Relaxed structures: amorphous As50Sn7Te43

A learned potential made each cell by melting and quenching, and DFT then relaxed it at 0 K.

A cell of the glass, with its volume free (As50Sn7Te43), relaxed in r2SCAN+rVV10:
100
Lattice="14.5601 0 0 0 14.5601 0 0 0 14.5601" pbc="T T T"
Te 0.15 12.77 0.206
Te 8.902 0.437 0.646
As 10.985 13.367 0.607
Sn 0.458 1.145 0.751
As 1.516 6.481 0.793
As 9.175 4.519 0.881
Te 3.804 7.8 0.922
As 13.1 5.121 1.047
As 10.918 6.289 0.969
As 4.221 12.652 1.334
As 4.206 0.596 1.416
Te 7.473 12.111 1.641
As 1.953 11.649 1.73
Te 4.962 4.478 1.875
As 6.139 9.816 2.021
Te 2.166 4.264 2.118
Te 8.085 8.09 2.111
As 10.894 2.061 2.183
As 10.084 11.582 2.16
Te 12.592 9.099 2.258
As 12.115 14.496 2.572
Te 13.221 3.34 2.93
As 6.159 1.076 2.963
Te 2.262 0.897 3.135
As 10.731 7.443 3.231
As 14.328 7.423 3.335
Te 8.495 4.654 3.422
As 4.409 12.447 3.816
As 6.704 13.391 3.886
As 9.423 2.247 4.182
Te 10.48 13.144 4.191
Te 1.16 9.472 4.433
As 5.4 10.21 4.352
As 3.643 8.433 4.61
Te 0.412 12.963 4.927
As 4.874 1.44 5.109
Te 4.736 4.109 5.184
Te 12.664 6.587 5.218
Te 6.675 7.331 5.468
As 12.309 1.018 5.802
As 11.038 3.186 5.84
As 9.14 8.107 6.089
As 1.497 0.426 6.194
Te 8.118 11.731 6.336
As 7.119 3.943 6.379
Te 0.248 3.813 6.52
As 6.77 1.483 6.802
Te 13.127 12.316 6.894
Sn 14.133 8.761 6.971
Te 3.706 9.248 7.148
Te 5.053 12.97 7.234
As 14.112 1.458 7.427
Te 10.756 14.511 7.64
As 9.71 2.466 7.817
Te 9.573 6.177 7.797
Te 3.199 2.804 7.879
Te 1.625 6.906 7.897
As 5.892 7.893 7.929
As 8.647 9.716 7.882
As 11.161 9.857 8.154
Te 2.468 13.729 8.313
As 4.767 5.825 8.668
Sn 0.862 11.245 8.689
As 6.77 4.328 8.801
As 5.548 2.119 8.92
As 0.197 4.881 8.891
Te 11.676 7.534 9.433
Te 11.442 3.539 9.521
As 5.459 11.667 9.521
As 11.105 11.634 9.885
As 2.201 3.865 10.058
Sn 11.934 0.78 10.392
Te 3.294 10.485 10.358
As 8.707 11.597 10.382
Te 8.909 0.575 10.721
Te 14.47 13.054 10.777
Te 13.836 9.076 10.984
Te 5.295 13.856 10.982
Te 5.042 6.776 11.119
As 0.579 2.39 11.277
As 8.371 9.471 11.551
Te 2.381 7.257 11.67
Te 8.685 5.653 11.945
As 12.381 11 11.949
As 14.499 4.656 12.154
As 9.003 13.047 12.32
Sn 11.294 6.861 12.546
Sn 2.277 12.957 12.502
Te 6.297 10.322 12.902
Te 2.374 1.487 12.983
Sn 9.237 2.483 13.034
As 6.605 12.956 13.084
Te 6.308 2.196 13.235
As 2.102 5.204 13.298
Te 10.35 9.57 13.32
Te 12.527 1.358 13.534
As 12.485 3.976 13.453
As 5.458 4.581 13.805
As 7.504 6.016 14.291
Te 2.282 9.858 14.344

A cell of the glass, with its volume free (As50Sn7Te43), relaxed in r2SCAN+rVV10:
100
Lattice="14.5945 0 0 0 14.5945 0 0 0 14.5945" pbc="T T T"
Te 14.272 7.231 0.236
Sn 1.49 9.413 0.293
Te 8.304 0.194 0.551
As 9.844 6.41 0.714
As 3.602 12.898 0.857
As 1.996 1.225 0.994
As 10.308 13.18 1.201
As 8.755 4.211 1.299
Te 3.056 5.03 1.47
As 12.07 0.239 1.626
Te 13.992 3.605 1.818
As 4.134 0.429 2.015
Te 5.334 11.304 2.098
Te 13.903 12.907 2.108
As 5.446 4.131 2.281
Te 8.419 10.366 2.525
As 1.736 3.003 2.692
Te 1.496 10.571 2.785
As 7.172 14.032 2.813
Te 6.445 6.491 2.878
Te 10.661 6.885 3.176
As 2.461 6.949 3.283
As 10.837 9.549 3.33
As 9.239 12.737 3.434
As 11.472 0.759 3.983
Te 10.786 3.317 4.099
Te 7.574 1.651 4.261
Sn 13.238 4.909 4.342
As 4.635 7.779 4.286
As 12.636 12.079 4.278
Te 2.938 14.498 4.309
As 13.927 0.908 4.458
Sn 4.43 12.155 4.589
Te 13.863 9.763 4.791
As 1.698 5.271 4.883
As 3.951 4.386 5.388
As 10.058 9.945 5.709
As 8.52 8.011 5.844
As 14.114 13.398 5.772
Te 2.801 10.357 5.911
As 5.943 0.731 6.112
Te 6.721 12.767 6.158
As 4.987 6.391 6.294
Te 14.061 2.674 6.421
Te 1.031 6.951 6.759
As 12.143 9.417 6.896
Te 8.36 4.326 7.146
Te 10.377 0.354 7.178
Sn 11.241 3.172 7.263
Te 11.832 6.16 7.28
Te 6.807 9.23 7.409
Te 3.556 3.129 7.614
As 9.35 6.735 7.806
As 12.77 13.945 7.758
As 4.108 13.343 7.926
As 7.373 1.512 8.003
As 3.351 7.231 7.951
As 3.936 10.895 8.211
Te 12.224 11.484 8.588
Sn 8.72 11.177 8.687
Te 1.566 13.719 8.871
As 2.493 5.192 9.087
As 6.648 4.857 9.194
As 1.785 11.142 9.48
As 5.777 2.571 9.634
As 7.566 14.358 9.713
As 5.191 13.58 10.136
Te 11.496 3.096 10.291
As 0.785 2.662 10.356
Te 9.837 9.097 10.435
As 13.373 1.232 10.536
As 6.454 11.499 10.626
As 13.254 5.269 10.664
Te 0.897 7.47 10.748
Sn 7.217 7.759 10.796
Te 4.035 4.995 11.24
Te 8.328 5.12 11.171
As 4.685 9.846 11.316
Te 2.397 0.853 11.528
Te 7.493 1.661 11.514
As 3.065 11.785 11.514
Te 9.997 13.214 11.45
As 11.574 6.41 12.133
As 0.08 3.998 12.318
As 1.8 5.854 12.562
As 13.097 8.303 12.707
As 7.345 12.567 12.791
Te 12.437 12.982 12.83
Sn 9.248 10.425 12.925
Te 0.871 11.391 13.022
Te 13.174 1.036 13.166
Te 5.003 13.992 13.523
Te 3.027 2.662 13.644
As 5.393 10.034 13.665
Te 7.406 8.302 13.781
Te 10.352 3.018 14.179
As 11.812 5.234 14.318
Te 3.824 8.002 14.263
Te 6.543 4.183 14.439
Te 11.529 9.764 14.416

A cell of the glass, with its volume free (As50Sn7Te43), relaxed in r2SCAN+rVV10:
100
Lattice="14.5571 0 0 0 14.5571 0 0 0 14.5571" pbc="T T T"
As 1.801 10.377 0.228
Te 3.873 11.999 0.29
Sn 0.621 6.334 0.528
Te 12.82 4.467 0.661
As 2.821 8.234 0.951
As 6.371 3.218 1.144
Te 2.736 4.46 1.123
As 8.748 9.715 1.127
As 7.578 1.09 1.3
Te 13.99 2.109 1.534
Sn 5.408 8.268 1.908
As 8.263 4.631 1.969
Te 10.753 11.18 1.973
Te 10.57 7.072 2.697
Te 10.077 2.86 2.882
As 1.164 3.492 2.983
As 13.279 9.114 3.022
Te 7.128 10.316 3.115
Te 13.678 13.486 3.141
As 0.185 7.062 3.208
As 2.168 8.501 3.308
Te 8.405 13.036 3.26
Te 5.715 14.03 3.363
As 11.756 4.894 3.549
Te 0.57 11.024 3.508
As 2.472 1.545 3.803
Te 7.111 5.224 4.31
Te 4.147 7.065 4.278
As 4.392 3.062 4.45
Te 11.31 13.568 4.583
Te 2.771 13.027 5.222
Sn 9.171 7.253 5.262
As 12.745 8.667 5.431
Te 5.985 1.23 5.526
Sn 8.76 3.213 5.849
Sn 1.324 5.765 5.753
Te 14.117 3.432 5.9
Te 10.421 9.766 5.877
As 1.467 1.621 6.11
As 0.469 13.875 6.232
Te 10.922 5.303 6.329
Te 11.563 1.08 6.513
As 13.828 10.622 6.552
As 1.497 9.555 6.658
Te 3.465 3.866 6.803
As 8.607 13.352 6.913
As 7.138 7.908 7.016
Te 7.316 10.974 7.052
As 5.524 5.722 7.248
As 3.005 11.397 7.312
Te 6.993 3.846 8.315
Te 0.049 6.483 8.257
As 10.405 12.312 8.303
Te 1.646 13.307 8.6
As 12.062 14.079 8.689
As 13.299 9.495 8.761
Te 5.347 13.501 8.778
As 8.516 7.127 8.866
Te 12.362 2.905 8.974
As 1.082 8.784 8.989
As 7.798 14.413 9.053
As 4.005 6.573 9.159
As 0.082 1.504 9.349
As 5.235 8.756 9.303
As 9.713 9.279 9.365
As 7.661 10.689 9.707
As 1.548 3.464 9.901
As 10.821 1.123 10.145
Te 3.619 1.893 10.243
As 9.017 12.659 10.324
Te 12.715 11.522 10.521
As 6.923 7.619 10.734
As 5.541 5.535 10.831
Te 9.756 4.644 11.209
Te 4.391 12.989 11.311
Te 12.411 5.371 11.427
Sn 4.425 10.107 11.54
As 0.203 12.81 11.574
As 14.446 0.701 11.66
As 12.552 8.001 11.719
Te 10.03 8.627 11.913
As 12.212 1.562 12.162
Te 1.254 6.173 12.172
As 7.138 1.346 12.346
Te 1.719 9.734 12.251
As 1.26 3.539 12.389
As 3.712 3.057 12.64
Te 4.326 6.575 13.008
As 6.807 3.68 13.264
Sn 11.598 11.084 13.642
As 9.245 3.974 13.714
Te 7.755 11.355 13.772
As 9.112 1.492 13.852
As 5.492 10.104 14.049
Te 14.017 12.831 14.142
As 6.054 14.55 14.131
Te 11.456 14.465 14.073
Te 12.789 8.414 14.328
Te 3.662 1.077 14.404
Te 6.832 6.758 14.498

A cell of the glass, with its volume free (As50Sn7Te43), relaxed in r2SCAN+rVV10:
100
Lattice="14.5356 0 0 0 14.5356 0 0 0 14.5356" pbc="T T T"
Te 11.878 7.992 0.147
As 6.42 0.24 0.616
Te 4.498 10.192 0.735
As 0.578 1.786 0.824
Te 1.683 7.601 0.843
As 3.699 0.308 1.402
Te 12.499 1.705 1.387
As 6.562 7.385 1.788
Sn 1.361 10.428 1.848
Te 8.462 11.478 1.847
Te 14.215 6.023 1.878
Te 12.637 13.384 1.86
As 9.631 0.5 2.128
Te 8.964 4.547 2.118
Te 12.928 10.317 2.263
As 1.398 14.499 2.266
Sn 5.623 12.352 2.444
As 4.518 8.419 2.738
Te 7.253 1.411 2.815
Te 3.403 4.236 2.852
As 6.564 5.154 2.937
Te 10.15 6.969 2.982
As 0.812 3.873 3.062
As 9.641 13.005 3.645
As 7.94 8.253 3.666
As 1.769 1.05 4.477
As 12.397 4.604 4.628
Te 5.251 10.33 4.634
Te 1.709 10.002 4.844
As 13.668 10.489 4.788
As 7.524 13.416 4.938
Te 9.707 2.34 5.111
As 7.27 6.246 5.063
Te 3.803 13.959 5.1
As 0.236 5.05 5.182
As 12.392 2.172 5.277
As 3.667 4.776 5.426
As 12.77 8.294 5.369
As 4.922 6.933 5.544
Te 10.546 9.667 5.555
Te 14.325 14.165 5.587
Te 5.647 3.115 5.869
Te 7.496 11.171 6.427
Sn 1.902 12.474 6.655
Te 8.474 0.519 6.807
Sn 11.494 12.222 6.803
As 11.952 5.268 7.012
As 0.583 3.416 7.071
As 9.489 4.973 7.439
Te 1.299 7.485 7.406
As 12.739 2.981 7.629
As 13.354 8.349 7.768
Te 9.083 7.571 8.038
As 4.311 0.916 8.078
Te 4.843 6.497 8.139
As 6.302 4.228 8.219
Te 3.389 10.605 8.242
Te 13.819 10.949 8.168
Te 9.456 11.439 8.737
As 1.253 5.181 8.775
As 5.857 13.6 8.853
Te 2.091 14.335 9.064
Te 10.074 4.009 9.815
As 13.68 5.827 9.866
Te 5.016 2.706 9.952
As 3.966 12.431 9.991
Te 12.303 14.145 9.967
Te 6.184 10.517 10.226
As 7.722 7.531 10.303
As 8.718 0.627 10.484
As 12.977 3.631 10.8
As 9.954 13.037 10.849
As 6.442 14.44 11.149
Te 1.07 2.879 11.224
Sn 12.936 11.448 11.173
Te 7.803 5.058 11.308
As 3.508 5.659 11.252
As 11.181 7.207 11.314
Te 2.377 8.088 11.254
As 9.433 8.964 11.404
Te 1.231 11.538 11.765
As 0.253 6.636 11.96
Te 7.269 12.122 12.267
As 13.042 8.517 12.398
As 2.891 0.694 12.573
Sn 5.449 8.771 12.678
Sn 12.282 0.868 12.764
Te 9.342 1.629 12.862
As 1.842 4.757 12.869
Te 5.343 5.828 13.133
As 0.579 0.292 13.324
Te 12.647 4.48 13.331
As 10.497 6.057 13.424
Te 8.238 8.669 13.737
Te 11.654 12.642 13.831
Te 5.972 2.516 13.852
As 3.574 13.23 14.042
As 1.201 12.547 14.19
As 3.418 2.327 14.391
As 8.715 13.97 14.497

A cell of the glass, with its volume free (As50Sn7Te43), relaxed in r2SCAN+rVV10:
100
Lattice="14.6179 0 0 0 14.6179 0 0 0 14.6179" pbc="T T T"
Te 1.38 9.987 0.03
Te 8.881 13.138 0.025
As 5.291 8.381 0.409
Te 5.572 11.029 0.541
Te 14.112 12.019 0.544
As 12.403 0.125 0.663
As 7.49 7.207 0.835
As 13.564 4.073 1.67
Te 2.365 13.594 1.734
As 3.137 2.465 1.925
Te 10.998 4.865 2.029
Te 12.351 8.859 2.119
As 10.801 1.176 2.209
Sn 0.548 7.931 2.153
Sn 3.068 10.884 2.436
Te 3.934 7.99 2.62
As 2.732 4.725 2.865
As 5.232 5.006 2.923
Sn 9.334 9.947 2.861
Te 6.882 11.511 2.999
As 10.016 13.625 2.994
As 5.37 2.482 3.085
Te 8.2 7.352 3.38
As 1.464 1.762 3.65
As 11.765 6.757 3.691
As 3.15 0.002 4.034
As 12.33 1.822 4.018
Te 0.661 10.273 4.032
Te 14.258 5.924 4.137
As 11.791 12.35 4.205
Te 13.578 14.21 4.568
As 4.473 11.602 4.721
As 8.947 3.19 4.997
As 2.314 3.629 5.043
As 9.112 14.471 5.109
As 4.599 2.749 5.433
Te 5.599 5.214 5.506
As 10.693 1.663 5.85
Te 8.821 10.574 5.766
Te 2.242 12.917 5.819
As 2.868 7.651 5.954
Te 4.92 9.379 6.032
Te 6.025 13.994 6.145
As 10.353 12.622 6.242
As 9.505 5.285 6.291
As 1.318 9.506 6.469
Te 12.033 4.937 6.83
Te 13.824 7.961 6.761
As 7.396 2.708 6.918
As 7.834 0.498 7.869
As 4.128 14.269 8.023
Te 13.032 11.8 8.112
Te 13.941 1.889 8.289
As 8.878 4.059 8.382
Te 1.2 3.997 8.524
Sn 4.525 4.212 8.465
Te 3.056 6.877 8.492
Te 10.887 8.661 8.947
As 4.207 11.92 8.908
As 13.434 9.336 9.002
Te 6.876 11.772 8.951
Te 7.083 9.037 9.105
As 0.643 12.797 9.082
Te 7.035 5.641 9.365
Te 10.231 0.87 9.647
Te 5.952 0.852 9.691
Sn 11.362 5.507 9.708
As 14.33 0.173 10.25
Te 1.905 9.517 10.472
Te 2.233 0.668 10.828
Te 13.801 6.567 10.8
As 10.135 12.046 10.751
Te 11.667 2.764 11.028
As 0.649 4.427 11.077
As 4.223 3.81 11.157
As 0.54 11.643 11.265
As 4.468 12.376 11.332
As 10.278 9.568 11.369
As 2.752 5.768 11.501
Te 5.926 8.573 11.63
As 7.741 2.798 11.824
As 6.332 4.871 12.008
Te 9.636 6.159 12.132
As 3.881 10.093 12.124
Te 7.923 12.608 12.064
As 11.919 12.946 12.209
As 2.31 13.093 12.327
As 12.516 9.421 12.441
As 9.836 3.666 12.867
As 10.664 0.058 13.488
Sn 3.14 2.45 13.555
Te 5.203 0.307 13.675
As 11.821 11.214 13.972
As 7.176 1.923 14.136
Te 2.656 5.889 14.13
Sn 11.548 7.472 14.144
Te 13.523 2.291 14.265
Te 14.19 5.866 14.376
Te 8.989 9.122 14.473
Te 5.547 3.983 14.587

A cell of the glass, with its volume free (As50Sn7Te43), relaxed in r2SCAN+rVV10:
100
Lattice="14.532 0 0 0 14.532 0 0 0 14.532" pbc="T T T"
As 10.989 5.995 0.043
Te 8.038 3.982 0.263
As 9.875 9.337 0.282
As 5.189 6.618 0.537
As 5.19 9.075 0.638
Te 2.519 6.6 0.73
Sn 2.225 9.705 0.861
Te 11.25 12.647 0.936
As 5.24 0.987 1.422
As 8.508 7.745 1.647
As 7.244 14.071 1.815
Te 0.49 2.615 1.926
Te 10.519 1.848 2.18
Sn 3.677 3.339 2.205
As 7.051 9.735 2.174
As 12.514 0.113 2.27
Te 14.149 8.398 2.293
Te 0.55 12.142 2.433
As 5.602 12.308 2.522
Sn 13.783 5.436 2.677
As 3.872 14.059 2.869
As 5.19 6.52 3.052
Te 10.868 5.265 3.311
As 2.814 5.885 3.301
Te 6.358 4.235 3.408
As 10.244 7.845 3.46
Sn 12.729 10.747 3.548
Te 2.984 10.478 3.603
Te 7.428 0.837 4.095
Te 5.564 9.196 4.398
Te 8.785 11.461 4.437
Te 12.353 13.895 4.807
Te 0.817 1.845 4.908
Sn 1.241 8.169 4.864
As 6.227 11.804 4.916
As 4.953 0.135 4.981
Te 3.576 2.48 5.061
Sn 0.721 13.367 5.092
Te 8.489 7.422 5.358
Te 14.347 5.654 5.727
Te 10.981 2.537 5.942
As 3.852 5.912 6.105
Te 14.166 10.259 6.134
As 8.872 4.083 6.448
As 9.263 9.698 6.444
As 9.528 0.478 6.7
As 12.266 6.932 6.699
As 3.022 8.027 7.036
Te 7.467 2.002 7.352
Te 6.122 5.765 7.418
As 2.284 4.543 7.547
As 3.965 12.281 7.647
As 7.186 10.196 7.804
As 7.863 12.6 7.857
Te 2.049 14.049 8.076
As 12.031 4.963 8.277
As 11.025 11.467 8.434
Te 13.425 8.43 8.54
Te 9.459 5.176 8.798
As 1.776 6.682 8.777
As 12.813 14.214 8.794
Te 0.201 2.604 8.949
Te 5.763 13.734 8.954
As 10.423 0.223 9.056
Te 4.109 3.319 9.065
As 5.204 7.557 9.209
Te 10.454 9.129 9.522
Te 4.054 10.75 9.799
As 13.012 11.975 9.824
As 9.377 12.66 9.879
As 7.94 9.894 10.143
Te 12.917 6.216 10.405
As 3.567 6.176 10.464
As 1.652 9.933 10.501
As 2.912 14.518 10.541
As 13.326 1.189 10.7
As 2.21 2.436 10.697
As 10.913 1.998 10.801
Te 7.362 2.578 10.972
Te 7.188 7.478 10.951
As 0.891 13.614 11.644
As 11.747 11.702 11.94
Te 2.788 8.169 12.086
Te 7.089 0.257 12.369
As 1.39 11.309 12.554
As 6.539 4.431 12.658
Te 10.436 7.819 12.72
As 10.446 0.557 12.798
Te 13.524 10.018 12.838
As 5.96 10.109 13.043
Te 4.189 3.459 13.174
As 10.184 4.072 13.256
As 12.438 13.647 13.331
Sn 4.433 0.525 13.45
Te 0.154 3.441 13.605
Te 4.311 12.051 13.817
Te 1.504 0.271 13.9
Te 8.217 11.219 13.973
Te 13.62 5.986 14.144
As 11.529 2.249 14.302
